Relaxed crystal structures

Y3Mg5 (Cmmm), relaxed in r2SCAN:
{"group": "Cmmm", "cell": {"a": 7.707, "b": 10.566, "c": 5.206}, "sites": [["Y", "2a", 0, 0, 0], ["Y", "4j", 0, 0.2602, 0.5], ["Mg", "2b", 0.5, 0, 0], ["Mg", "4e", 0.25, 0.25, 0], ["Mg", "4h", 0.2519, 0, 0.5]]}

Y2Mg3Zn3 (R3m), relaxed in r2SCAN:
{"group": "R3m", "cell": {"a": 4.886, "c": 23.968}, "sites": [["Y", "3a", 0, 0, 0], ["Y", "3a", 0, 0, 0.4855], ["Mg", "3a", 0, 0, 0.239], ["Mg", "3a", 0, 0, 0.6156], ["Mg", "3a", 0, 0, 0.7447], ["Zn", "3a", 0, 0, 0.1198], ["Zn", "3a", 0, 0, 0.3616], ["Zn", "3a", 0, 0, 0.8723]]}

Y4Mg3Ir2 (P2/m), relaxed in r2SCAN:
{"group": "P2/m", "cell": {"a": 7.544, "b": 3.788, "c": 8.228, "beta": 106.68}, "sites": [["Y", "2m", 0.0778, 0, 0.7203], ["Y", "2m", 0.398, 0, 0.1694], ["Mg", "1b", 0, 0.5, 0], ["Mg", "2n", 0.3008, 0.5, 0.5159], ["Ir", "2n", 0.326, 0.5, 0.8774]]}

Y4Mg3Ir2 (P2/m), relaxed in LDA:
{"group": "P2/m", "cell": {"a": 7.365, "b": 3.715, "c": 8.049, "beta": 106.44}, "sites": [["Y", "2m", 0.0736, 0, 0.7174], ["Y", "2m", 0.3977, 0, 0.1694], ["Mg", "1b", 0, 0.5, 0], ["Mg", "2n", 0.3004, 0.5, 0.5156], ["Ir", "2n", 0.3242, 0.5, 0.8768]]}

YMg4Pd (Cmcm), relaxed in r2SCAN:
{"group": "Cmcm", "cell": {"a": 3.851, "b": 17.311, "c": 8.174}, "sites": [["Y", "4c", 0, 0.1232, 0.25], ["Pd", "4c", 0, 0.7511, 0.25], ["Mg", "4c", 0, 0.9189, 0.25], ["Mg", "4b", 0, 0.5, 0], ["Mg", "8f", 0, 0.3123, 0.0577]]}

YMg2Au3 (P-3m1), relaxed in r2SCAN:
{"group": "P-3m1", "cell": {"a": 4.683, "c": 12.476}, "sites": [["Y", "2d", "1/3", "2/3", 0.174], ["Mg", "1a", 0, 0, 0], ["Mg", "1b", 0, 0, 0.5], ["Mg", "2d", "1/3", "2/3", 0.6508], ["Au", "2c", 0, 0, 0.2802], ["Au", "2d", "1/3", "2/3", 0.4214], ["Au", "2d", "1/3", "2/3", 0.937]]}
